Relaxed structures from a DFT study of interstitial H in amorphous InGaZnO4 of low density (5.24 g/cm³)

They can include metastable forms and reference structures, such as a clean host or a free molecule. Learned potentials proposed many of the starting structures, and made any amorphous part.

A periodic cell (Ga24HIn24O96Zn24, charge -1), relaxed in r2SCAN:
169
Lattice="13.1922 0 0 0 13.1922 0 0 0 13.1922" pbc="T T T"
O 3.643 1.839 0.05
O 11.485 2.686 0.354
O 9.962 6.625 0.357
O 6.01 8.259 0.402
Ga 8.196 0.731 0.452
O 12.284 11.711 0.499
O 2.663 12.638 0.521
In 11.551 0.483 0.605
Zn 12.942 3.947 0.765
O 7.148 5.365 0.888
O 0.471 0.84 1.015
Ga 9.886 3.326 1.101
O 12.915 5.907 1.192
Zn 7.16 11.198 1.383
O 8.483 2.237 1.46
O 1.377 9.815 1.501
In 0.991 11.893 1.564
O 5.345 12.157 1.625
Zn 4.381 6.259 1.706
O 3.266 4.614 1.754
O 8.338 12.673 1.807
In 4.069 0.59 1.976
O 2.682 7.326 2.033
In 10.901 6.48 2.197
Zn 5.799 8.588 2.303
Zn 1.014 2.113 2.37
O 10.33 4.446 2.479
In 1.476 5.683 2.479
O 10.933 0.398 2.635
Ga 7.419 5.847 2.605
O 4.186 9.608 2.645
O 0.426 3.868 2.793
Ga 2.483 9.001 2.785
O 5.459 1.978 2.908
O 7.026 9.962 2.862
O 2.767 1.854 2.991
Zn 7.339 2.394 3.009
Zn 4.057 3.353 3.048
O 5.761 6.697 2.99
O 8.863 6.891 3.093
H 9.857 9.51 3.297
O 0.156 11.975 3.442
O 3.14 12.364 3.431
Ga 9.239 13.102 3.395
O 7.287 4.275 3.568
O 11.927 7.598 3.599
Zn 8.362 8.776 3.676
In 4.919 11.25 3.666
Ga 12.274 0.187 3.905
O 0.378 1.477 4.212
O 8.637 1.435 4.281
Zn 10.1 4.594 4.373
O 6.117 12.811 4.397
O 1.32 6.273 4.473
Zn 10.891 9.053 4.454
O 1.771 9.28 4.475
O 4.147 4.379 4.638
O 9.146 11.703 4.639
In 2.258 0.476 4.771
Zn 5.057 6.026 4.769
Zn 5.454 1.325 4.922
In 0.085 3.472 4.949
O 11.898 5.025 4.933
Ga 12.737 6.631 4.927
Zn 0.587 10.768 4.937
O 11.301 0.185 5.404
Ga 7.277 4.221 5.397
O 4.342 7.688 5.397
O 7.498 8.302 5.402
O 12.018 10.22 5.646
O 5.527 10.425 5.555
In 7.276 11.569 5.606
O 3.709 1.611 5.731
In 2.316 7.68 5.705
O 8.98 4.823 5.813
O 6.742 2.558 5.916
Zn 10.67 11.617 5.897
Ga 5.78 8.671 5.99
Ga 8.245 1.489 6.116
Ga 3.486 3.433 6.078
Zn 8.391 6.671 6.094
O 10.3 8.116 6.064
O 1.345 12.236 6.06
O 1.7 3.816 6.2
O 6.439 5.678 6.15
O 0.099 7.47 6.518
O 12.428 2.797 6.785
O 7.662 13.156 6.91
In 11.412 1.13 7.238
Zn 12.028 8.891 7.2
O 9.491 2.187 7.343
Ga 9.232 8.933 7.311
O 8.03 10.399 7.421
O 4.409 3.926 7.557
Zn 0.673 3.438 7.846
O 2.547 7.176 7.786
O 10.48 12.448 7.769
Zn 6.051 4.919 7.906
O 8.457 7.379 7.942
O 5.606 8.631 7.877
Ga 1.167 12.192 7.861
Ga 0.806 6.703 8.132
Zn 8.554 12.297 8.329
O 10.602 9.638 8.382
O 13.103 0.292 8.491
O 0.306 10.679 8.562
Ga 6.806 9.74 8.729
O 2.719 12.573 8.742
Ga 9.185 3.357 8.756
O 7.718 4.475 8.831
O 0.221 5.152 8.856
In 4.178 7.704 9.115
O 1.855 2.813 9.223
O 12.999 7.834 9.204
In 11.629 11.464 9.195
O 5.009 5.737 9.437
O 6.009 11.21 9.447
In 3.78 3.844 9.502
O 10.312 4.755 9.51
In 8.749 6.253 9.605
O 3.043 9.47 9.604
Zn 2.694 1.067 9.67
In 3.991 11.328 9.746
O 4.398 1.894 9.937
Zn 11.871 6.236 9.92
O 7.889 9.092 10.031
In 1.003 9.271 10.103
O 9.581 2.236 10.228
O 8.555 12.468 10.21
Ga 13.001 0.935 10.267
Zn 9.796 9.332 10.259
O 12.482 2.662 10.452
O 10.355 7.342 10.636
O 11.505 13.11 10.64
Ga 9.736 0.506 10.847
In 0.839 4.041 10.78
O 11.357 10.306 10.871
O 2.714 4.835 11.016
O 5.292 7.975 10.967
Zn 6.823 12.133 11.131
O 1.382 0.677 11.189
In 10.872 3.636 11.306
In 5.704 5.721 11.445
O 4.576 12.549 11.361
O 7.7 6.361 11.451
O 12.441 5.264 11.6
In 5.201 1.607 11.772
O 0.817 10.463 11.841
O 5.206 3.761 11.909
O 1.437 7.807 11.902
In 7.2 8.945 12.01
O 6.912 0.65 12.359
Ga 10.401 7.989 12.427
O 9.172 9.29 12.444
Ga 12.218 10.381 12.457
Ga 4.45 8.06 12.618
O 9.777 0.545 12.696
O 9.376 4.075 12.655
Zn 13.152 6.845 12.68
O 3.51 9.608 12.747
O 6.569 10.882 12.659
Ga 1.87 1.16 12.902
O 1.294 3.192 12.878
In 3.324 4.079 12.906
O 4.236 6.251 12.933
Ga 8.499 5.645 12.966
O 12.038 8.57 13.009
Ga 1.705 9.265 12.971
In 4.441 11.434 13.113

A periodic cell (Ga24HIn24O96Zn24, charge -1), relaxed in HSE06:
169
Lattice="13.1922 0 0 0 13.1922 0 0 0 13.1922" pbc="T T T"
O 3.643 1.824 0.053
Ga 8.208 0.742 0.438
O 11.494 2.669 0.406
O 9.956 6.612 0.351
O 5.996 8.277 0.372
O 12.276 11.716 0.482
O 2.65 12.633 0.535
In 11.547 0.485 0.625
Zn 12.949 3.939 0.778
O 7.162 5.362 0.881
O 0.467 0.835 1.014
Ga 9.9 3.329 1.111
O 12.923 5.898 1.201
O 8.491 2.243 1.448
Zn 7.151 11.217 1.384
O 1.383 9.822 1.498
In 0.964 11.888 1.538
O 5.321 12.147 1.617
O 3.259 4.616 1.748
Zn 4.362 6.264 1.689
O 8.339 12.687 1.795
In 4.068 0.577 1.993
O 2.665 7.322 2.049
In 10.875 6.473 2.189
Zn 5.786 8.594 2.276
Zn 1.024 2.101 2.378
O 10.325 4.453 2.49
In 1.474 5.678 2.486
O 10.941 0.37 2.645
Ga 7.412 5.846 2.594
O 4.179 9.6 2.682
O 0.446 3.861 2.809
Ga 2.477 9 2.787
O 7.021 9.955 2.842
O 5.458 1.966 2.908
O 2.773 1.843 2.991
Zn 7.338 2.401 2.993
Zn 4.054 3.347 3.048
O 5.754 6.697 2.969
O 8.851 6.895 3.069
H 9.844 9.522 3.299
O 0.181 11.978 3.43
Ga 9.235 13.097 3.389
O 3.182 12.379 3.471
O 7.273 4.279 3.56
O 11.906 7.553 3.604
Zn 8.342 8.764 3.672
In 4.929 11.242 3.67
Ga 12.288 0.174 3.906
O 0.391 1.462 4.218
O 8.644 1.43 4.274
Zn 10.134 4.59 4.395
Zn 10.904 9.042 4.433
O 6.128 12.796 4.395
O 1.325 6.284 4.473
O 1.771 9.268 4.481
O 4.146 4.377 4.638
O 9.14 11.71 4.642
In 2.269 0.47 4.782
Zn 5.066 6.026 4.76
Zn 5.458 1.31 4.921
Ga 12.745 6.609 4.929
Zn 0.603 10.775 4.939
In 0.102 3.448 4.955
O 11.926 4.998 4.954
O 11.325 0.177 5.406
Ga 7.28 4.213 5.383
O 4.344 7.677 5.419
O 7.484 8.287 5.408
O 12.022 10.222 5.623
O 5.546 10.427 5.553
In 7.28 11.579 5.612
O 3.711 1.609 5.726
In 2.322 7.678 5.701
O 8.971 4.826 5.798
O 6.758 2.55 5.905
Zn 10.673 11.618 5.89
Ga 5.775 8.676 5.993
Ga 8.259 1.487 6.107
Ga 3.49 3.428 6.072
Zn 8.351 6.657 6.126
O 10.286 8.14 6.061
O 1.355 12.239 6.071
O 1.705 3.802 6.197
O 6.433 5.651 6.154
O 0.082 7.454 6.522
O 12.435 2.783 6.779
O 7.675 13.158 6.902
Zn 11.986 8.871 7.144
In 11.43 1.119 7.23
O 9.507 2.172 7.34
Ga 9.222 8.93 7.319
O 8.032 10.396 7.423
O 4.396 3.908 7.563
Zn 0.669 3.453 7.845
O 2.541 7.203 7.78
O 10.505 12.439 7.77
Zn 6.043 4.888 7.912
O 5.607 8.643 7.879
Ga 1.173 12.219 7.872
O 8.468 7.376 7.965
Ga 0.806 6.718 8.135
Zn 8.574 12.31 8.323
O 10.607 9.625 8.381
O 13.125 0.334 8.48
O 0.322 10.723 8.613
Ga 9.191 3.342 8.749
Ga 6.799 9.76 8.728
O 2.734 12.592 8.737
O 7.73 4.458 8.811
O 0.24 5.165 8.859
In 4.186 7.71 9.1
O 1.842 2.818 9.232
O 13.032 7.84 9.232
In 11.628 11.445 9.2
O 4.986 5.731 9.438
O 5.997 11.229 9.425
In 3.748 3.848 9.489
O 10.313 4.749 9.499
In 8.751 6.223 9.601
O 3.059 9.48 9.606
Zn 2.707 1.075 9.691
In 3.993 11.34 9.728
Zn 11.886 6.253 9.931
O 4.395 1.932 9.977
O 7.869 9.126 10.042
In 1.032 9.279 10.102
O 9.59 2.243 10.228
O 8.539 12.513 10.2
Ga 13.006 0.941 10.26
Zn 9.785 9.311 10.252
O 12.489 2.662 10.497
O 10.341 7.333 10.636
O 11.505 13.119 10.596
Ga 9.748 0.512 10.844
In 0.84 4.039 10.791
O 5.282 7.971 10.948
O 11.289 10.347 10.892
O 2.716 4.804 11.031
Zn 6.807 12.163 11.117
O 1.379 0.683 11.194
In 10.873 3.652 11.285
O 4.563 12.547 11.348
In 5.682 5.721 11.44
O 7.689 6.294 11.422
O 12.45 5.266 11.593
In 5.212 1.649 11.795
O 0.792 10.447 11.835
O 1.444 7.815 11.919
O 5.218 3.777 11.975
In 7.185 8.987 12.01
O 6.906 0.676 12.363
Ga 10.383 7.979 12.428
Ga 12.195 10.374 12.448
O 9.146 9.262 12.463
Ga 4.441 8.072 12.59
O 6.558 10.908 12.648
O 9.793 0.545 12.692
O 9.416 4.076 12.661
Zn 13.158 6.849 12.696
O 3.509 9.623 12.75
Ga 1.87 1.155 12.907
O 1.303 3.188 12.891
In 3.323 4.066 12.917
Ga 8.497 5.627 12.948
O 4.228 6.271 12.918
O 12.019 8.569 12.992
Ga 1.706 9.278 12.969
In 4.431 11.453 13.096

A periodic cell (Ga24HIn24O96Zn24, charge -1), relaxed in r2SCAN:
169
Lattice="13.1922 0 0 0 13.1922 0 0 0 13.1922" pbc="T T T"
O 3.66 1.842 0.051
Ga 8.225 0.755 0.45
O 11.504 2.694 0.397
O 9.937 6.749 0.366
O 6.162 8.258 0.39
O 12.316 11.74 0.436
O 2.712 12.63 0.524
In 11.57 0.504 0.6
Zn 12.939 3.972 0.78
O 7.204 5.376 0.889
O 0.495 0.836 1.02
Ga 9.911 3.357 1.128
O 12.904 5.932 1.207
Zn 7.244 11.175 1.423
O 8.502 2.264 1.457
O 1.457 9.816 1.519
In 1.008 11.88 1.517
O 5.411 12.146 1.634
Zn 4.381 6.254 1.727
O 3.263 4.614 1.763
O 8.372 12.701 1.795
In 4.098 0.572 1.975
O 2.696 7.32 2.047
In 10.865 6.55 2.213
Zn 5.949 8.585 2.308
Zn 1.005 2.131 2.371
O 10.316 4.505 2.496
In 1.467 5.691 2.488
O 10.972 0.421 2.633
Ga 7.445 5.88 2.609
O 4.292 9.583 2.631
H 10.91 10.056 2.72
O 0.415 3.881 2.816
Ga 2.578 9 2.797
O 5.462 1.972 2.91
O 7.174 9.941 2.92
O 2.767 1.841 2.961
Zn 7.34 2.401 2.99
O 5.77 6.7 2.977
Zn 4.05 3.343 3.065
O 8.868 6.96 3.108
O 0.293 12.032 3.44
O 3.214 12.365 3.445
Ga 9.266 13.143 3.382
O 7.241 4.288 3.541
O 11.869 7.548 3.704
In 4.967 11.243 3.671
Ga 12.31 0.167 3.892
Zn 8.389 8.76 3.948
Zn 11.275 9.41 4.085
O 0.382 1.491 4.22
O 8.67 1.484 4.278
Zn 10.09 4.602 4.395
O 6.163 12.801 4.393
O 1.283 6.238 4.487
O 1.845 9.275 4.47
O 4.126 4.387 4.645
O 9.145 11.775 4.611
In 2.269 0.486 4.732
Zn 5.063 6.04 4.753
Zn 5.443 1.284 4.923
Zn 0.734 10.809 4.922
In 0.087 3.459 4.982
Ga 12.714 6.585 4.98
O 11.87 4.981 5.052
O 9.752 9.141 5.341
O 11.374 0.056 5.405
Ga 7.224 4.149 5.361
O 4.259 7.662 5.379
O 7.22 8.062 5.374
O 5.529 10.439 5.586
In 7.317 11.552 5.6
O 3.704 1.621 5.712
In 2.262 7.644 5.714
O 12.238 10.205 5.697
O 8.908 4.783 5.792
Zn 10.684 11.46 5.814
O 6.714 2.501 5.923
Ga 5.641 8.675 6.01
Ga 8.246 1.47 6.11
Ga 3.481 3.435 6.088
O 1.464 12.247 6.076
O 1.695 3.825 6.239
O 6.342 5.543 6.19
Zn 8.114 6.556 6.166
O 0.1 7.452 6.556
O 12.465 2.705 6.819
O 7.662 13.143 6.917
Ga 9.36 9.034 7.1
In 11.388 1.066 7.198
O 9.492 2.187 7.334
Zn 12.454 9.144 7.372
O 8.029 10.376 7.439
O 4.375 3.858 7.606
O 8.992 7.326 7.688
O 10.47 12.404 7.739
O 2.566 7.134 7.8
Zn 0.688 3.39 7.88
O 5.607 8.556 7.896
Ga 1.24 12.148 7.859
Zn 6.021 4.809 7.957
Ga 0.837 6.656 8.156
O 10.714 9.611 8.245
Zn 8.56 12.274 8.327
O 13.107 0.165 8.533
O 0.358 10.587 8.486
Ga 9.21 3.405 8.722
Ga 6.862 9.633 8.715
O 7.762 4.57 8.783
O 2.75 12.497 8.816
O 0.229 5.116 8.878
In 4.179 7.655 9.155
O 13.059 7.826 9.21
In 11.688 11.52 9.154
O 1.845 2.758 9.274
O 10.323 4.783 9.496
O 5.007 5.698 9.476
In 8.786 6.381 9.529
In 3.767 3.808 9.557
O 3.062 9.42 9.638
O 6.075 11.027 9.577
Zn 2.712 1.011 9.712
In 4.049 11.25 9.797
Zn 11.895 6.193 9.9
O 7.989 8.771 9.875
O 4.406 1.857 9.956
Zn 9.934 9.268 10.114
O 9.559 2.268 10.211
In 1.024 9.242 10.168
O 8.561 12.476 10.208
Ga 13.01 0.916 10.284
O 12.475 2.638 10.474
O 10.433 7.333 10.618
O 11.491 13.109 10.639
O 11.563 10.229 10.745
Ga 9.73 0.536 10.833
In 0.837 4.008 10.821
O 2.702 4.83 11.043
O 5.366 7.968 10.972
O 1.382 0.654 11.218
Zn 6.864 12.128 11.173
In 10.863 3.651 11.286
O 7.756 6.342 11.416
O 4.643 12.513 11.376
In 5.767 5.699 11.462
O 12.451 5.251 11.615
In 5.219 1.593 11.787
O 5.209 3.749 11.894
O 1.456 7.794 11.926
In 7.279 8.944 11.918
O 0.914 10.466 11.883
O 9.265 9.388 12.206
O 6.94 0.661 12.361
Ga 10.443 8.042 12.386
Ga 12.281 10.395 12.412
O 9.798 0.587 12.681
O 9.441 4.128 12.684
Zn 13.156 6.844 12.688
Ga 4.58 8.057 12.653
O 6.649 10.852 12.68
O 3.588 9.574 12.77
Ga 1.89 1.161 12.921
O 1.303 3.19 12.905
In 3.341 4.081 12.923
O 4.304 6.255 12.949
Ga 8.541 5.689 12.96
O 12.076 8.599 12.983
Ga 1.78 9.234 13.003
In 4.506 11.407 13.139

A periodic cell (Ga24HIn24O96Zn24, charge -1), relaxed in HSE06:
169
Lattice="13.1922 0 0 0 13.1922 0 0 0 13.1922" pbc="T T T"
O 3.66 1.831 0.057
O 9.962 6.709 0.348
Ga 8.234 0.777 0.437
O 6.138 8.287 0.366
O 12.318 11.743 0.415
O 11.518 2.677 0.459
O 2.7 12.628 0.539
In 11.566 0.501 0.62
Zn 12.952 3.962 0.797
O 7.225 5.389 0.878
O 0.494 0.829 1.019
Ga 9.931 3.363 1.14
O 12.935 5.917 1.211
O 8.51 2.281 1.446
Zn 7.235 11.201 1.428
O 1.464 9.823 1.502
In 0.989 11.877 1.5
O 5.383 12.144 1.631
Zn 4.365 6.266 1.706
O 3.26 4.617 1.754
O 8.366 12.727 1.786
In 4.094 0.566 1.993
O 2.682 7.314 2.063
In 10.825 6.558 2.217
Zn 5.936 8.597 2.291
Zn 1.017 2.11 2.383
O 10.317 4.518 2.509
In 1.469 5.682 2.499
O 10.976 0.393 2.642
Ga 7.439 5.893 2.596
O 4.281 9.584 2.654
H 10.76 9.876 2.699
O 0.441 3.865 2.841
Ga 2.57 8.999 2.789
O 5.464 1.969 2.907
O 7.159 9.95 2.905
O 2.777 1.833 2.973
Zn 7.34 2.424 2.971
O 5.762 6.704 2.957
Zn 4.051 3.344 3.062
O 8.85 6.988 3.074
O 0.271 11.992 3.414
Ga 9.258 13.146 3.377
O 7.235 4.306 3.534
O 3.23 12.375 3.474
O 11.85 7.477 3.728
In 4.966 11.239 3.675
Ga 12.317 0.136 3.895
Zn 8.391 8.785 3.94
Zn 11.268 9.345 4.095
O 0.396 1.451 4.223
O 8.675 1.489 4.27
Zn 10.143 4.587 4.421
O 6.151 12.794 4.399
O 1.301 6.246 4.491
O 1.852 9.264 4.469
O 4.129 4.388 4.645
O 9.124 11.787 4.607
Zn 5.075 6.044 4.747
In 2.292 0.483 4.754
Zn 5.455 1.29 4.92
Zn 0.748 10.807 4.917
In 0.111 3.413 4.987
Ga 12.736 6.545 4.995
O 11.913 4.935 5.095
Ga 7.242 4.161 5.348
O 11.387 0.022 5.406
O 4.269 7.654 5.411
O 7.221 8.059 5.365
O 9.734 9.178 5.374
O 5.546 10.44 5.58
In 7.309 11.572 5.608
O 3.713 1.622 5.715
In 2.275 7.647 5.709
O 12.24 10.189 5.662
O 8.916 4.806 5.771
Zn 10.666 11.432 5.8
O 6.738 2.514 5.907
Ga 5.654 8.68 6.011
Ga 8.258 1.478 6.099
Ga 3.49 3.435 6.084
O 1.47 12.244 6.08
O 1.703 3.806 6.236
O 6.349 5.533 6.191
Zn 8.105 6.564 6.183
O 0.101 7.442 6.559
O 12.49 2.655 6.813
O 7.67 13.158 6.909
Ga 9.34 9.042 7.125
In 11.397 1.037 7.184
O 9.514 2.179 7.321
Zn 12.448 9.153 7.352
O 8.023 10.391 7.451
O 4.371 3.849 7.61
O 8.935 7.347 7.73
O 10.481 12.394 7.745
O 2.565 7.16 7.799
Zn 0.683 3.401 7.879
O 5.617 8.575 7.898
Ga 1.238 12.15 7.862
Zn 6.022 4.792 7.957
Ga 0.843 6.665 8.153
O 10.718 9.6 8.242
Zn 8.566 12.291 8.324
O 13.111 0.161 8.537
O 0.353 10.59 8.494
Ga 9.219 3.386 8.713
Ga 6.851 9.665 8.727
O 7.779 4.548 8.761
O 2.75 12.505 8.812
O 0.249 5.124 8.875
In 4.198 7.661 9.135
O 13.083 7.828 9.224
In 11.691 11.517 9.158
O 1.836 2.759 9.279
In 3.74 3.813 9.539
O 10.333 4.775 9.479
O 4.993 5.692 9.476
In 8.798 6.337 9.53
O 6.053 11.072 9.547
O 3.083 9.429 9.632
Zn 2.724 1.015 9.728
In 4.044 11.267 9.787
Zn 11.911 6.212 9.908
O 7.968 8.85 9.92
O 4.402 1.894 9.994
Zn 9.911 9.265 10.119
O 9.573 2.274 10.207
In 1.066 9.228 10.155
O 8.543 12.523 10.202
Ga 13.013 0.918 10.283
O 12.483 2.637 10.507
O 10.415 7.33 10.614
O 11.49 13.123 10.614
Ga 9.738 0.544 10.835
In 0.841 4.002 10.832
O 11.471 10.284 10.765
O 5.36 7.964 10.952
O 2.708 4.797 11.053
O 1.381 0.661 11.221
Zn 6.843 12.164 11.159
In 10.869 3.666 11.261
O 7.753 6.274 11.384
O 4.62 12.518 11.369
In 5.749 5.705 11.457
O 12.463 5.253 11.6
In 5.227 1.638 11.81
O 0.884 10.451 11.846
O 1.469 7.805 11.928
In 7.271 8.995 11.939
O 5.224 3.769 11.962
O 9.245 9.356 12.274
O 6.933 0.692 12.366
Ga 10.434 8.028 12.389
Ga 12.259 10.391 12.396
Ga 4.569 8.076 12.62
O 9.812 0.593 12.682
O 9.482 4.118 12.685
Zn 13.173 6.845 12.701
O 6.636 10.888 12.671
O 3.586 9.598 12.756
Ga 1.891 1.155 12.925
O 1.313 3.184 12.912
In 3.34 4.069 12.931
Ga 8.55 5.665 12.936
O 4.297 6.28 12.931
O 12.072 8.595 12.95
Ga 1.779 9.256 12.983
In 4.497 11.43 13.127
